Relaxed surfaces of PrSiCo (P4/nmm)

Miller indices refer to the conventional cell with roughly a = 4.1 Å, c = 7.1 Å. A slab's termination, or an adsorbate's site, needn't be the most stable one. Unless it was free, the lattice is the bulk crystal's, which may come from another functional.

A (001) slab (8 Co, 8 Pr and 8 Si atoms), relaxed in r2SCAN:
24
Lattice="5.6534 0 0 0 5.7602 0 0 0 27.1811" pbc="T T F"
Pr 1.413 0 7.765
Pr 4.24 2.88 7.765
Si 4.24 0 8.815
Si 1.413 2.88 8.815
Co 0 1.44 9.965
Co 2.827 1.44 9.965
Co 0 4.32 9.965
Co 2.827 4.32 9.965
Si 1.413 0 11.136
Si 4.24 2.88 11.136
Pr 4.24 0 12.195
Pr 1.413 2.88 12.195
Pr 1.413 0 14.986
Pr 4.24 2.88 14.986
Si 4.24 0 16.045
Si 1.413 2.88 16.045
Co 0 1.44 17.216
Co 2.827 1.44 17.216
Co 0 4.32 17.216
Co 2.827 4.32 17.216
Si 1.413 0 18.366
Si 4.24 2.88 18.366
Pr 4.24 0 19.416
Pr 1.413 2.88 19.416

A (100) slab (12 Co, 12 Pr and 12 Si atoms), relaxed in r2SCAN:
36
Lattice="7.1835 0 0 0 8.071 0 0 0 25.6469" pbc="T T F"
Pr 1.901 1.193 7.613
Pr 1.901 5.229 7.613
Si 6.122 1.174 7.74
Si 6.122 5.209 7.74
Co 7.132 3.189 8.008
Co 7.132 7.225 8.008
Pr 4.941 3.214 9.723
Pr 4.941 7.25 9.723
Co 0.065 1.175 9.835
Si 1.238 3.207 9.842
Co 0.065 5.211 9.835
Si 1.238 7.243 9.842
Si 6.037 1.218 11.79
Co 0.02 3.231 11.816
Si 6.037 5.253 11.79
Co 0.02 7.266 11.816
Pr 2.271 1.221 11.855
Pr 2.271 5.257 11.855
Co 7.163 1.258 13.831
Pr 4.913 3.267 13.792
Co 7.163 5.293 13.831
Pr 4.913 7.303 13.792
Si 1.146 3.271 13.857
Si 1.146 7.306 13.857
Si 5.945 1.281 15.805
Co 7.118 3.313 15.812
Si 5.945 5.317 15.805
Co 7.118 7.349 15.812
Pr 2.243 1.274 15.924
Pr 2.243 5.31 15.924
Co 0.052 1.3 17.639
Co 0.052 5.335 17.639
Si 1.062 3.315 17.907
Si 1.062 7.35 17.907
Pr 5.282 3.295 18.034
Pr 5.282 7.331 18.034

A (101) slab (16 Co, 16 Pr and 16 Si atoms), relaxed in r2SCAN:
48
Lattice="8.071 0 0 -3.96 8.239 0 0 0 29.0123" pbc="T T F"
Si 2.837 2.107 7.923
Si 6.872 2.107 7.923
Co 0.823 2.797 8.676
Co 4.858 2.797 8.676
Pr 0.806 0.121 8.995
Pr 4.842 0.121 8.995
Pr -1.181 4.745 9.175
Pr 2.854 4.745 9.175
Co 2.849 2.011 10.292
Co 6.885 2.011 10.292
Si 0.822 3.041 10.891
Si 4.858 3.041 10.891
Si -1.145 8.209 11.322
Si 2.89 8.209 11.322
Co 0.807 0.959 11.941
Co 4.842 0.959 11.941
Pr 0.837 6.204 12.414
Pr 4.873 6.204 12.414
Pr -1.223 2.839 13.11
Pr 2.813 2.839 13.11
Co -1.171 8.118 13.643
Co 2.865 8.118 13.643
Si 0.768 0.851 14.264
Si 4.804 0.851 14.264
Si -1.221 6.083 14.749
Si 2.814 6.083 14.749
Co -3.242 7.055 15.37
Co 0.793 7.055 15.37
Pr 0.769 4.095 15.902
Pr 4.805 4.095 15.902
Pr 2.745 0.73 16.599
Pr 6.781 0.73 16.599
Co -1.26 5.975 17.071
Co 2.776 5.975 17.071
Si -3.268 6.964 17.691
Si 0.767 6.964 17.691
Si -1.275 3.893 18.121
Si 2.76 3.893 18.121
Co 0.733 4.923 18.72
Co 4.769 4.923 18.72
Pr 0.728 2.189 19.837
Pr 4.764 2.189 19.837
Pr -1.259 6.813 20.018
Pr 2.776 6.813 20.018
Co -1.276 4.137 20.336
Co 2.759 4.137 20.336
Si 0.745 4.828 21.089
Si 4.781 4.828 21.089

A (103) slab (24 Co, 24 Pr and 24 Si atoms), relaxed in r2SCAN:
72
Lattice="8.071 0 0 -3.8089 14.0754 0 0 0 28.887" pbc="T T F"
Si -0.964 10.961 7.891
Si 3.071 10.961 7.891
Pr 1.036 8.741 7.995
Pr 5.071 8.741 7.995
Co -2.979 11.291 8.887
Co 1.057 11.291 8.887
Si -0.997 7.574 9.981
Si 3.038 7.574 9.981
Co -0.959 9.859 9.987
Co 3.077 9.859 9.987
Pr 0.986 5.319 10.059
Pr 5.021 5.319 10.059
Pr -0.956 12.79 10.168
Pr 3.08 12.79 10.168
Co 1.029 8.166 10.982
Co 5.064 8.166 10.982
Si 1.049 10.507 10.981
Si 5.084 10.507 10.981
Pr 0.911 1.895 11.985
Pr 4.946 1.895 11.985
Si -1.07 4.174 12.012
Si 2.965 4.174 12.012
Co -1.023 6.458 12.006
Co 3.013 6.458 12.006
Pr -0.998 9.307 12.875
Pr 3.037 9.307 12.875
Co 0.947 4.72 12.995
Co 4.982 4.72 12.995
Si 0.992 7.029 13.014
Si 5.028 7.029 13.014
Si 2.896 0.703 13.91
Si 6.931 0.703 13.91
Pr -2.967 12.502 13.879
Pr 1.069 12.502 13.879
Co 2.93 2.997 13.976
Co 6.965 2.997 13.976
Co 0.879 1.258 14.911
Co 4.914 1.258 14.911
Si 0.913 3.552 14.977
Si 4.949 3.552 14.977
Pr -1.069 5.828 15.008
Pr 2.967 5.828 15.008
Si -0.992 11.301 15.873
Si 3.043 11.301 15.873
Co -0.947 13.61 15.892
Co 3.089 13.61 15.892
Pr 0.998 9.024 16.012
Pr 5.034 9.024 16.012
Si 0.844 0.081 16.875
Si 4.879 0.081 16.875
Pr 2.898 2.36 16.902
Pr 6.934 2.36 16.902
Co -3.013 11.873 16.881
Co 1.023 11.873 16.881
Si -1.049 7.824 17.906
Si 2.987 7.824 17.906
Co -1.029 10.164 17.905
Co 3.007 10.164 17.905
Pr 0.956 5.54 18.719
Pr 4.991 5.54 18.719
Pr -0.986 13.012 18.828
Pr 3.05 13.012 18.828
Co 0.959 8.472 18.9
Co 4.994 8.472 18.9
Si 0.997 10.756 18.906
Si 5.033 10.756 18.906
Co -1.057 7.039 20
Co 2.979 7.039 20
Pr -1.036 9.59 20.892
Pr 3 9.59 20.892
Si 0.964 7.37 20.996
Si 5 7.37 20.996

A (112) slab (12 Co, 12 Pr and 12 Si atoms), relaxed in r2SCAN:
36
Lattice="5.6534 0 0 0 9.2077 0 0 0 27.5856" pbc="T T F"
Pr 4.24 6.13 7.917
Si 1.413 1.106 8.064
Pr 4.24 1.789 8.402
Co 0.113 8.494 8.438
Co 2.714 8.494 8.438
Si 1.413 6.643 8.695
Pr 1.413 3.913 10.047
Si 4.24 8.415 10.133
Co 2.842 6.57 10.489
Co 5.639 6.57 10.489
Si 4.24 4.732 10.764
Pr 1.413 0.004 10.915
Si 1.413 6.513 12.316
Pr 4.24 2.114 12.381
Co 2.834 4.712 12.649
Co 5.646 4.712 12.649
Pr 4.24 7.329 12.99
Si 1.413 2.92 13.054
Si 4.24 4.685 14.532
Pr 1.413 0.276 14.596
Co 0.007 2.893 14.936
Co 2.82 2.893 14.936
Pr 1.413 5.491 15.205
Si 4.24 1.092 15.27
Pr 4.24 7.601 16.671
Si 1.413 2.873 16.821
Co 0.015 1.035 17.096
Co 2.812 1.035 17.096
Pr 4.24 3.692 17.538
Si 1.413 8.398 17.453
Si 4.24 0.962 18.89
Co 2.94 8.319 19.147
Co 5.54 8.319 19.147
Pr 1.413 5.816 19.184
Si 4.24 6.499 19.522
Pr 1.413 1.475 19.668

A (111) slab (20 Co, 20 Pr and 20 Si atoms), relaxed in r2SCAN:
60
Lattice="5.6534 0 0 0 15.4787 0 0 0 28.0601" pbc="T T F"
Si 4.24 0.169 7.942
Si 1.413 7.908 7.942
Pr 1.413 0.982 8.152
Pr 4.24 8.721 8.152
Co 0.115 6.28 8.847
Co 2.711 6.28 8.847
Co 2.942 14.02 8.847
Co 5.538 14.02 8.847
Pr 4.24 3.736 9.093
Pr 1.413 11.475 9.093
Si 1.413 4.544 9.618
Si 4.24 12.284 9.618
Si 4.24 6.722 10.478
Si 1.414 14.462 10.478
Pr 4.24 0.016 10.972
Pr 1.413 7.755 10.972
Co 0 5.099 11.378
Co 2.826 5.099 11.378
Co 0 12.838 11.378
Co 2.827 12.838 11.378
Pr 1.413 2.482 11.827
Pr 4.24 10.221 11.827
Si 4.24 3.464 12.228
Si 1.414 11.204 12.228
Si 1.413 5.604 13.148
Si 4.24 13.343 13.148
Pr 4.24 6.574 13.551
Pr 1.413 14.313 13.551
Co 2.83 3.988 14.03
Co 5.65 3.988 14.03
Co 0.003 11.727 14.03
Co 2.824 11.727 14.03
Pr 4.24 1.402 14.509
Pr 1.413 9.141 14.509
Si 1.413 2.372 14.912
Si 4.24 10.112 14.912
Si 4.24 4.512 15.832
Si 1.414 12.251 15.832
Pr 1.413 5.494 16.233
Pr 4.24 13.234 16.233
Co 0 2.877 16.682
Co 2.826 2.877 16.682
Co 0 10.617 16.682
Co 2.827 10.617 16.682
Pr 1.413 0.221 17.088
Pr 4.24 7.96 17.088
Si 4.24 1.254 17.582
Si 1.414 8.993 17.582
Si 1.413 3.432 18.442
Si 4.24 11.171 18.442
Pr 4.24 4.24 18.967
Pr 1.413 11.979 18.967
Co 0.115 1.696 19.213
Co 2.711 1.696 19.213
Co 2.942 9.435 19.213
Co 5.538 9.435 19.213
Pr 1.413 6.995 19.908
Pr 4.24 14.734 19.908
Si 1.413 0.068 20.118
Si 4.24 7.807 20.118

A (201) slab (24 Co, 24 Pr and 24 Si atoms), relaxed in r2SCAN with the first 24 atoms held:
72
Lattice="8.071 0 0 -3.96 14.9228 0 0 0 26.4711" pbc="T T F"
Pr -0.763 12.598 11.664
Pr 3.272 12.598 11.664
Si 1.217 4.12 11.95
Si 5.252 4.12 11.95
Co 3.234 3 12.264
Co 7.27 3 12.264
Co 1.254 10.461 12.264
Co 5.29 10.461 12.264
Si -0.763 9.341 12.579
Si 3.272 9.341 12.579
Pr 1.217 0.864 12.864
Pr 5.252 0.864 12.864
Pr -0.763 5.682 13.607
Pr 3.272 5.682 13.607
Si -2.743 12.127 13.892
Si 1.292 12.127 13.892
Co 1.254 3.545 14.207
Co 5.29 3.545 14.207
Co -0.726 11.007 14.207
Co 3.31 11.007 14.207
Si 3.272 2.425 14.521
Si 7.308 2.425 14.521
Pr 1.292 8.871 14.807
Pr 5.328 8.871 14.807
Pr -0.788 10.789 7.678
Pr 3.247 10.789 7.678
Si 1.173 2.767 8.056
Si 5.209 2.767 8.056
Co 3.187 1.94 8.587
Co 7.222 1.94 8.587
Co 1.202 9.142 8.704
Co 5.237 9.142 8.704
Si -0.812 8.075 8.795
Si 3.223 8.075 8.795
Pr -2.767 14.828 8.765
Pr 1.268 14.828 8.765
Pr -0.818 4.568 9.542
Pr 3.218 4.568 9.542
Si -2.812 10.982 10.019
Si 1.223 10.982 10.019
Co 1.178 2.41 10.381
Co 5.213 2.41 10.381
Co -0.809 9.879 10.364
Co 3.227 9.879 10.364
Si 3.21 1.276 10.695
Si 7.245 1.276 10.695
Pr 1.231 7.674 11.036
Pr 5.267 7.674 11.036
Pr -0.703 13.794 15.435
Pr 3.333 13.794 15.435
Si 1.279 5.27 15.776
Si 5.315 5.27 15.776
Co -0.725 4.136 16.09
Co 3.311 4.136 16.09
Co -2.698 11.59 16.107
Co 1.338 11.59 16.107
Si -0.695 10.486 16.452
Si 3.341 10.486 16.452
Pr 1.271 1.978 16.929
Pr 5.306 1.978 16.929
Pr -0.74 6.641 17.706
Pr 3.296 6.641 17.706
Si -2.695 13.393 17.676
Si 1.341 13.393 17.676
Co -0.673 12.326 17.767
Co 3.362 12.326 17.767
Co 1.302 4.606 17.884
Co 5.337 4.606 17.884
Si -0.72 3.778 18.415
Si 3.316 3.778 18.415
Pr -2.719 10.679 18.793
Pr 1.317 10.679 18.793

A (102) slab (16 Co, 16 Pr and 16 Si atoms), relaxed in r2SCAN with the first 16 atoms held:
48
Lattice="8.071 0 0 0.1511 10.8037 0 0 0 26.6881" pbc="T T F"
Co 0.952 7.292 11.332
Co 4.988 7.292 11.332
Co 2.932 5.786 12.673
Co 6.968 5.786 12.673
Pr 2.97 8.768 12.989
Pr 7.005 8.768 12.989
Si 2.894 3.505 13.146
Si 6.93 3.505 13.146
Si 0.914 6.559 13.543
Si 4.95 6.559 13.543
Pr 0.839 1.297 13.699
Pr 4.874 1.297 13.699
Co 0.877 4.279 14.015
Co 4.912 4.279 14.015
Co 2.857 2.772 15.356
Co 6.892 2.772 15.356
Si 2.996 9.532 7.821
Si 7.031 9.532 7.821
Pr 0.963 7.327 8.302
Pr 4.999 7.327 8.302
Co 0.98 10.013 8.739
Co 5.015 10.013 8.739
Pr 2.85 0.88 9.816
Pr 6.885 0.88 9.816
Co 3 8.778 10.054
Co 7.036 8.778 10.054
Si 2.965 6.532 10.471
Si 7 6.532 10.471
Si 0.974 9.582 10.928
Si 5.01 9.582 10.928
Pr 0.909 4.312 11.009
Pr 4.944 4.312 11.009
Pr 2.9 5.752 15.679
Pr 6.936 5.752 15.679
Si 2.835 0.482 15.76
Si 6.87 0.482 15.76
Si 0.844 3.533 16.217
Si 4.88 3.533 16.217
Co 0.809 1.286 16.634
Co 4.844 1.286 16.634
Pr 0.959 9.185 16.872
Pr 4.995 9.185 16.872
Co 2.829 0.051 17.949
Co 6.864 0.051 17.949
Pr 2.845 2.737 18.386
Pr 6.881 2.737 18.386
Si 0.813 0.532 18.868
Si 4.849 0.532 18.868

A (312) slab (20 Co, 20 Pr and 20 Si atoms), relaxed in r2SCAN:
60
Lattice="9.1413 0 0 -2.1487 10.589 0 0 0 28.4264" pbc="T T F"
Si 0.305 4.633 7.879
Pr 7.126 2.927 8.542
Pr 2.573 3.026 8.784
Co 1.78 5.763 9.104
Si 2 8.016 9.086
Co 7.536 0.048 9.219
Pr -0.7 6.745 9.757
Si 0.235 1.399 9.942
Pr 4.389 6.482 9.862
Co 0.185 3.763 10.097
Co 3.578 9.198 10.158
Si 5.726 0.897 10.304
Pr 0.9 10.184 10.93
Si 1.981 4.94 11.153
Co 7.499 2.009 11.296
Co 1.858 7.27 11.298
Si 7.481 4.326 11.392
Pr 6.224 9.684 11.553
Pr 4.813 3.097 12.131
Si 3.597 8.425 12.285
Co 5.68 0.174 12.464
Co 0.097 5.443 12.462
Si 0.018 7.76 12.588
Pr 0.948 2.545 12.674
Pr 6.533 6.467 13.35
Si 7.444 1.295 13.485
Co 7.432 3.613 13.623
Co 1.758 8.905 13.61
Si 3.842 0.654 13.754
Pr 2.657 6.044 13.873
Pr -0.907 9.917 14.555
Si 0.057 4.718 14.674
Co 5.608 1.759 14.805
Co -0.008 7.056 14.818
Si 5.596 4.077 14.943
Pr 4.359 9.494 15.077
Pr 2.951 2.827 15.753
Si 1.732 8.201 15.839
Co 7.36 5.198 15.964
Co 1.653 10.518 15.965
Si 7.294 7.536 16.143
Pr 8.227 2.275 16.297
Pr 4.668 6.277 16.875
Si 5.559 1.046 17.035
Co 5.541 3.363 17.131
Co -0.108 8.691 17.13
Si 1.918 0.432 17.274
Pr 0.85 5.777 17.498
Si 7.314 4.475 18.123
Co 3.714 1.609 18.331
Co 7.313 6.763 18.27
Si 3.664 3.973 18.485
Pr 6.503 9.479 18.565
Pr 2.45 9.216 18.67
Co 5.504 5.324 19.208
Si -0.25 7.945 19.341
Co -0.03 10.198 19.324
Pr 1.326 2.345 19.643
Pr 5.915 2.445 19.886
Si 3.594 0.739 20.548

A (113) slab (24 Co, 24 Pr and 24 Si atoms), relaxed in r2SCAN:
72
Lattice="5.6534 0 0 0 22.4728 0 0 0 26.3374" pbc="T T F"
Pr 4.24 1.237 7.952
Pr 1.413 12.473 7.952
Si 1.413 1.677 8.746
Si 4.24 12.914 8.746
Co 0.102 3.536 8.846
Co 2.725 3.536 8.846
Si 1.413 5.38 8.764
Co 2.929 14.773 8.846
Co 5.551 14.773 8.846
Si 4.24 16.617 8.764
Pr 4.24 5.974 9.172
Pr 1.413 17.21 9.172
Pr 4.24 10.084 9.652
Pr 1.413 21.32 9.652
Co 0.002 1.32 10.546
Co 2.824 1.32 10.546
Si 4.24 3.181 10.524
Si 1.413 10.738 10.508
Co 2.829 12.556 10.546
Co 5.651 12.556 10.546
Si 1.413 14.417 10.524
Si 4.24 21.975 10.508
Pr 1.413 7.791 11.309
Pr 4.24 19.027 11.309
Pr 1.413 3.824 11.392
Pr 4.24 15.06 11.392
Si 4.24 8.471 12.245
Si 1.413 19.708 12.245
Co 2.828 10.303 12.295
Co 5.652 10.303 12.295
Co 0.002 21.539 12.295
Co 2.825 21.539 12.295
Si 1.413 0.903 12.355
Si 4.24 12.139 12.355
Pr 4.24 1.551 13.173
Pr 4.24 5.582 13.165
Pr 1.413 12.788 13.173
Pr 1.413 16.818 13.165
Si 1.413 6.23 13.982
Co 0.002 8.067 14.042
Co 2.825 8.067 14.042
Si 4.24 17.467 13.982
Co 2.828 19.303 14.042
Co 5.652 19.303 14.042
Si 1.413 9.898 14.092
Si 4.24 21.135 14.092
Pr 1.413 3.309 14.945
Pr 4.24 14.546 14.945
Pr 4.24 10.579 15.029
Pr 1.413 21.815 15.029
Si 4.24 3.952 15.813
Co 0.002 5.813 15.792
Co 2.824 5.813 15.792
Si 4.24 7.632 15.83
Si 1.413 15.189 15.813
Co 2.829 17.05 15.792
Co 5.651 17.05 15.792
Si 1.413 18.868 15.83
Pr 1.413 8.286 16.685
Pr 4.24 19.522 16.685
Pr 4.24 1.16 17.165
Pr 1.413 12.396 17.165
Co 0.102 3.597 17.491
Co 2.725 3.597 17.491
Co 2.929 14.833 17.491
Co 5.551 14.833 17.491
Si 1.413 1.753 17.573
Si 1.413 5.456 17.592
Si 4.24 12.99 17.573
Si 4.24 16.692 17.592
Pr 4.24 5.896 18.386
Pr 1.413 17.133 18.386

A (312) slab (20 Co, 20 Pr and 20 Si atoms, net moment 2.3 μB), relaxed in r2SCAN:
60
Lattice="9.1413 0 0 -2.1487 10.589 0 0 0 27.6434" pbc="T T F"
Si 5.964 0.815 8.045
Pr 4.419 6.375 7.987
Co 3.721 9.154 8.067
Pr 1.22 10.014 8.784
Si 2.047 5.006 8.99
Pr 6.149 9.884 9.043
Co 7.291 2.08 9.293
Si 7.485 4.337 9.256
Co 1.936 7.207 9.291
Pr 4.775 3.018 9.943
Pr 0.784 2.571 10.064
Co 0.129 5.457 10.21
Si 3.727 8.362 10.176
Co 5.783 0.087 10.34
Si 0.051 7.773 10.446
Pr 6.574 6.465 11.183
Si 7.533 1.238 11.356
Co 7.451 3.583 11.449
Co 1.84 8.867 11.486
Si 3.936 0.595 11.601
Pr 2.754 5.985 11.752
Si 0.082 4.706 12.411
Pr -0.844 9.939 12.379
Co 5.678 1.736 12.643
Co 0.043 7.022 12.626
Si 5.627 4.049 12.781
Pr 4.415 9.459 12.901
Pr 2.991 2.734 13.563
Si 1.775 8.166 13.674
Co 7.409 5.173 13.796
Co 1.732 10.494 13.847
Si 7.366 7.502 13.97
Pr 8.299 2.344 14.081
Pr 4.726 6.208 14.742
Si 5.663 1.029 14.862
Co 5.612 3.342 15
Co -0.043 8.645 15.017
Si 2.066 0.373 15.233
Pr 0.844 5.728 15.264
Pr 6.388 9.682 15.891
Si 7.354 4.483 16.042
Co 3.839 1.496 16.195
Co 7.302 6.801 16.158
Si 3.757 3.841 16.288
Pr 2.567 9.202 16.461
Si -0.051 7.895 17.197
Co 5.507 4.992 17.304
Co -0.129 10.21 17.433
Si 5.415 7.306 17.467
Pr 1.364 2.507 17.579
Pr 6.515 2.06 17.7
Si 3.805 0.742 18.388
Co 3.999 2.999 18.351
Co 7.205 8.461 18.352
Pr 2.992 5.784 18.6
Si 0.102 0.072 18.653
Pr 7.921 5.653 18.859
Si 5.326 4.263 19.598
Co 5.421 6.514 19.576
Pr 4.722 9.292 19.657
